Relaxed point defects in SiGe3Zn8O16 (P-4m2)

Each is one defect in a periodic cell, named by the atoms that it adds and removes. Nearby atoms may have rearranged, and its site needn't be the most stable one. Unless it was free, the lattice is the bulk crystal's, which may come from another functional.

One interstitial H atom (Ge12HO64Si4Zn32, charge +1), loosely relaxed in r2SCAN:
113
Lattice="5.8573 5.8573 -8.2824 5.8573 -5.8573 -8.2824 -5.8573 5.8573 -8.2824" pbc="T T T"
Zn 4.39 5.848 -21.756
O 5.832 4.364 -21.723
Ge 2.918 8.781 -20.682
O 7.324 2.931 -19.673
O 4.369 5.843 -19.655
O 4.369 2.908 -19.636
Zn 5.831 4.386 -19.619
Ge 2.92 5.848 -18.608
O 5.931 1.353 -17.567
O 8.799 1.455 -17.622
Zn 4.404 2.912 -17.566
Zn 7.312 2.93 -17.585
Zn 1.411 2.964 -17.608
O 2.924 4.375 -17.582
O 2.92 7.317 -17.588
Zn 1.426 8.771 -17.568
O 2.911 1.463 -17.523
O 5.837 4.467 -17.496
Si 5.846 5.836 -16.55
O 4.645 0.147 -15.65
O 1.307 -0.051 -15.587
O 7.298 -0.018 -15.634
O 10.328 -0.015 -15.603
H 4.596 1.178 -15.592
Zn 2.917 4.42 -15.552
O 4.478 5.819 -15.598
O 1.346 5.858 -15.606
Zn 8.796 1.436 -15.548
Zn 2.549 1.489 -15.51
O 4.417 2.73 -15.502
O 7.318 2.912 -15.512
O 1.366 3.02 -15.523
Zn 2.922 7.288 -15.545
O 1.431 8.754 -15.512
Ge 5.886 2.915 -14.458
Ge -0.077 2.95 -14.466
Ge -0.031 8.766 -14.486
O 2.92 -1.467 -13.476
O 5.839 -1.456 -13.471
O 8.776 -1.479 -13.455
Zn 7.316 -0.011 -13.469
O 2.901 1.437 -13.5
O -0.014 1.473 -13.457
O 2.925 4.355 -13.5
Zn 1.437 5.843 -13.499
Zn -1.481 5.859 -13.454
Zn 4.395 5.852 -13.48
O 2.92 7.316 -13.475
Zn 1.416 -0.038 -13.418
Zn 4.375 -0.014 -13.413
O 5.859 1.445 -13.433
O 8.78 1.465 -13.447
O -0.037 4.395 -13.425
O 5.847 4.377 -13.447
O -0.019 7.315 -13.444
Ge 2.915 2.908 -12.434
Ge 2.925 8.772 -12.425
O 4.385 -2.929 -11.386
O 7.31 -2.937 -11.374
Zn 5.844 -1.454 -11.36
O 1.453 -0.013 -11.363
O 4.359 -0.006 -11.369
O 7.327 -0.016 -11.369
O -1.48 2.925 -11.352
O 1.457 2.902 -11.393
O 4.376 2.905 -11.398
O 7.316 2.926 -11.354
Zn -0.007 4.398 -11.357
O 1.483 5.835 -11.405
O 4.388 5.844 -11.401
Zn 0.008 7.304 -11.378
Zn -0.026 1.439 -11.341
Zn 5.856 1.436 -11.334
Zn 5.85 4.395 -11.347
O -1.489 5.859 -11.341
Ge 2.936 5.841 -10.358
Ge 2.91 -0.014 -10.323
Ge -2.938 5.861 -10.298
Zn 4.41 -2.931 -9.294
O 2.916 -1.48 -9.31
O 2.915 1.454 -9.309
Zn -1.453 2.917 -9.278
Zn 1.445 2.894 -9.304
Zn 4.403 2.907 -9.302
O -2.924 4.404 -9.255
O 2.925 4.371 -9.339
O 5.854 -4.507 -9.217
O 5.833 -1.358 -9.241
O -0.021 1.343 -9.217
O 5.84 1.356 -9.231
O 0.027 4.471 -9.243
O 5.835 4.478 -9.237
Si 0.155 5.845 -8.368
Si 5.837 -0.004 -8.271
Si 5.811 5.834 -8.286
Zn 2.905 -1.438 -7.251
O 1.346 -0.014 -7.312
O 4.48 -0.01 -7.314
Zn 2.912 1.427 -7.254
Zn 2.941 4.385 -7.263
O 4.347 -2.927 -7.234
O 1.451 2.921 -7.24
O 4.373 2.911 -7.237
O -1.485 2.975 -7.23
Zn -3.027 4.367 -7.232
Ge -0.008 2.931 -6.214
O 2.911 -1.473 -5.162
Zn 1.442 0.002 -5.178
O -0.013 1.475 -5.174
O 2.915 1.461 -5.172
Ge 2.919 2.92 -4.129
O 1.475 0 -3.07
Zn -0.01 1.442 -3.069

One interstitial H atom (Ge12HO64Si4Zn32, charge -1), loosely relaxed in r2SCAN:
113
Lattice="5.8573 5.8573 -8.2824 5.8573 -5.8573 -8.2824 -5.8573 5.8573 -8.2824" pbc="T T T"
Zn 4.412 5.858 -21.786
O 5.866 4.387 -21.743
O 4.385 2.929 -19.665
O 7.325 2.944 -19.67
O 4.376 5.846 -19.679
Zn 5.867 4.401 -19.644
Ge 2.929 5.856 -18.629
O 8.786 1.376 -17.67
O 2.929 1.463 -17.597
Zn 1.433 2.919 -17.576
Zn 4.425 2.919 -17.576
Zn 7.319 2.872 -17.603
O 2.929 4.382 -17.617
O 2.928 7.319 -17.607
Zn 1.435 8.787 -17.58
O 5.842 1.365 -17.506
O 5.862 4.489 -17.523
Si 0.013 0.005 -16.553
Si 5.844 0.006 -16.553
Si 5.861 5.849 -16.566
O 1.375 0.012 -15.593
O 4.482 0.012 -15.593
O 7.201 0.005 -15.599
O 10.37 0.005 -15.599
Zn 8.786 1.404 -15.603
Zn 2.928 4.423 -15.589
O 1.354 5.863 -15.619
O 4.503 5.863 -15.619
Zn 2.928 1.474 -15.495
O 1.45 2.918 -15.542
O 4.407 2.918 -15.541
O 7.332 2.912 -15.543
Zn 2.929 7.293 -15.546
O 1.474 8.79 -15.524
Ge -0.009 2.918 -14.515
Ge 5.865 2.918 -14.515
Ge 0.008 8.789 -14.504
O 2.928 4.415 -13.614
O 5.848 -1.47 -13.46
O 8.786 -1.47 -13.465
O 2.928 -1.44 -13.466
Zn 7.302 0.001 -13.503
Zn 1.474 0.058 -13.461
Zn 4.383 0.058 -13.461
O -0.017 1.466 -13.474
O 5.874 1.467 -13.473
O 8.786 1.464 -13.485
O -0.009 4.369 -13.47
O 5.865 4.37 -13.471
Zn -1.447 5.846 -13.493
Zn 1.457 5.849 -13.486
Zn 4.4 5.849 -13.486
O -0.006 7.33 -13.471
O 2.929 7.345 -13.469
O 2.929 1.577 -13.389
Ge 2.928 -2.911 -12.426
Ge 8.786 2.926 -12.438
Ge 2.928 3.086 -12.311
O 4.389 -2.913 -11.387
O 7.329 -2.928 -11.382
Zn 5.847 -1.456 -11.362
O 1.477 -0.027 -11.385
O 4.381 -0.027 -11.385
O 7.338 -0.011 -11.396
Zn -0.031 1.425 -11.353
Zn 5.888 1.425 -11.352
O 1.355 2.836 -11.356
O 4.502 2.836 -11.356
O -1.486 2.928 -11.38
O 7.343 2.928 -11.38
Zn 0.007 4.398 -11.361
H 2.928 4.381 -11.413
Zn 5.85 4.398 -11.361
O -1.488 5.848 -11.394
O 1.384 5.936 -11.397
O 4.473 5.936 -11.396
Zn -0.03 7.321 -11.368
Ge 2.929 5.728 -10.441
Ge 2.929 -0.017 -10.346
Ge -2.929 5.851 -10.337
Zn 4.396 -2.985 -9.32
O 2.929 -1.494 -9.331
O 2.928 1.448 -9.323
Zn -1.435 2.93 -9.297
Zn 1.439 2.929 -9.302
Zn 4.417 2.928 -9.302
O -2.928 4.386 -9.313
O 5.873 -4.492 -9.223
O 5.853 -1.369 -9.24
O -0.008 1.352 -9.229
O 5.865 1.352 -9.229
O 2.929 4.38 -9.209
O -0.017 4.504 -9.222
O 5.874 4.504 -9.222
Si 5.853 -0.008 -8.284
O 4.381 -2.945 -7.26
Zn 2.928 -1.456 -7.283
O 1.368 -0.012 -7.333
O 4.489 -0.012 -7.333
Zn 2.928 1.433 -7.275
Zn -2.929 4.43 -7.26
O -1.474 2.933 -7.242
O 1.459 2.916 -7.237
O 4.399 2.916 -7.237
Zn 2.929 4.401 -7.237
Ge -0.008 2.932 -6.221
O 2.928 -1.471 -5.204
Zn 1.447 -0.011 -5.21
O 0.006 1.473 -5.189
O 2.929 1.463 -5.189
Ge 2.928 2.921 -4.147
O 1.488 -0.009 -3.111
Zn 0.03 1.464 -3.086
